Relaxed point defects in BaAg2O2 (I41/amd)

Each is one defect in a periodic cell, named by the atoms that it adds and removes. Nearby atoms may have rearranged, and its site needn't be the most stable one. Unless it was free, the lattice is the bulk crystal's, which may come from another functional.

One O vacancy (Ag24Ba12O23), relaxed in r2SCAN+rVV10:
59
Lattice="2.8919 -8.6757 -5.4137 -8.6757 2.8919 -5.4137 20.2434 2.8919 5.4137" pbc="T T T"
O -5.775 -4.325 -9.592
Ag -1.416 -4.321 -8.187
Ag -4.317 -4.328 -8.113
Ag 1.46 -4.317 -8.146
Ag 4.34 -4.321 -8.053
O 0.01 -7.228 -6.918
O -5.772 -1.496 -6.826
Ba -2.933 -1.452 -6.777
O 2.863 -4.33 -6.603
Ag 0.081 -2.877 -5.46
Ag -0.058 0.017 -5.464
Ag 0.063 -5.775 -5.435
Ag 5.796 -5.747 -5.441
Ag 11.57 -2.888 -5.425
Ag 5.795 -2.804 -5.357
O 8.714 -7.213 -4.263
O -2.811 -1.446 -4.203
O 2.829 -1.41 -4.191
O 8.732 -1.419 -4.219
Ba 8.697 -4.317 -4.088
Ba -2.906 1.451 -4.083
Ba 2.673 1.454 -4.076
Ba 2.92 -4.325 -4.017
Ba 14.453 -4.322 -4.005
O -0.09 1.461 -3.957
O 0.107 -4.314 -3.945
O 5.811 -4.315 -3.936
O 11.578 -4.339 -3.937
Ag 4.357 -1.361 -2.787
Ag 7.217 -1.371 -2.795
Ag 10.122 -1.441 -2.688
Ag 13.032 -1.43 -2.678
Ag 1.453 -1.443 -2.644
O 8.68 -4.321 -1.53
O 2.908 1.466 -1.505
O 8.648 1.466 -1.537
O 14.466 -4.254 -1.409
Ba 17.312 -4.313 -1.366
Ba 5.782 1.466 -1.374
Ba 11.631 -4.296 -1.344
O 5.787 -1.364 -1.275
O 17.418 -1.433 -1.254
Ba 11.664 1.427 -1.324
Ba -0.025 1.459 -1.331
O 5.792 4.291 -1.282
O 11.561 -1.429 -1.209
Ag 8.618 0.017 -0.05
Ag 2.887 0.002 -0.027
Ag 14.461 2.843 0.048
Ag 8.691 2.905 -0.036
Ag 14.471 -2.734 0.277
Ag 14.476 -0.109 0.305
O 11.5 1.437 1.229
Ba 17.584 -1.427 1.316
O 14.451 4.349 1.474
Ag 13.034 1.393 2.623
Ag 15.904 1.399 2.619
Ag 18.806 1.46 2.766
O 20.252 1.457 4.254
